Relaxed crystal structures

IrPb2 (I4/mcm), relaxed in r2SCAN:
{"group": "I4/mcm", "cell": {"a": 6.763, "c": 5.871}, "sites": [["Ir", "4a", 0, 0, 0.25], ["Pb", "8h", 0.1631, 0.6631, 0]]}

RhPb2 (Fddd), relaxed in r2SCAN:
{"group": "Fddd", "origin": 2, "cell": {"a": 5.601, "b": 10.504, "c": 18.352}, "sites": [["Rh", "16g", 0.125, 0.125, 0.4962], ["Pb", "16g", 0.125, 0.125, 0.0397], ["Pb", "16f", 0.125, 0.4655, 0.125]]}

RhPb2 (Cmce), relaxed in r2SCAN:
{"group": "Cmce", "cell": {"a": 12.851, "b": 6.579, "c": 6.578}, "sites": [["Rh", "8d", 0.1141, 0, 0], ["Pb", "8e", 0.25, 0.2303, 0.25], ["Pb", "8f", 0, 0.333, 0.1678]]}

ZrPb2 (P6222), relaxed in r2SCAN:
{"group": "P6_222", "cell": {"a": 5.743, "c": 7.889}, "sites": [["Zr", "3d", 0.5, 0, 0.5], ["Pb", "6j", 0.1705, 0.341, 0.5]]}

LuPb2 (Immm), relaxed in r2SCAN:
{"group": "Immm", "cell": {"a": 3.596, "b": 4.379, "c": 10.706}, "sites": [["Lu", "2a", 0, 0, 0], ["Pb", "4i", 0, 0, 0.344]]}

ScPb2 (Cmcm), relaxed in r2SCAN:
{"group": "Cmcm", "cell": {"a": 4.375, "b": 16.129, "c": 4.435}, "sites": [["Sc", "4c", 0, 0.094, 0.25], ["Pb", "4c", 0, 0.7488, 0.25], ["Pb", "4c", 0, 0.4309, 0.25]]}
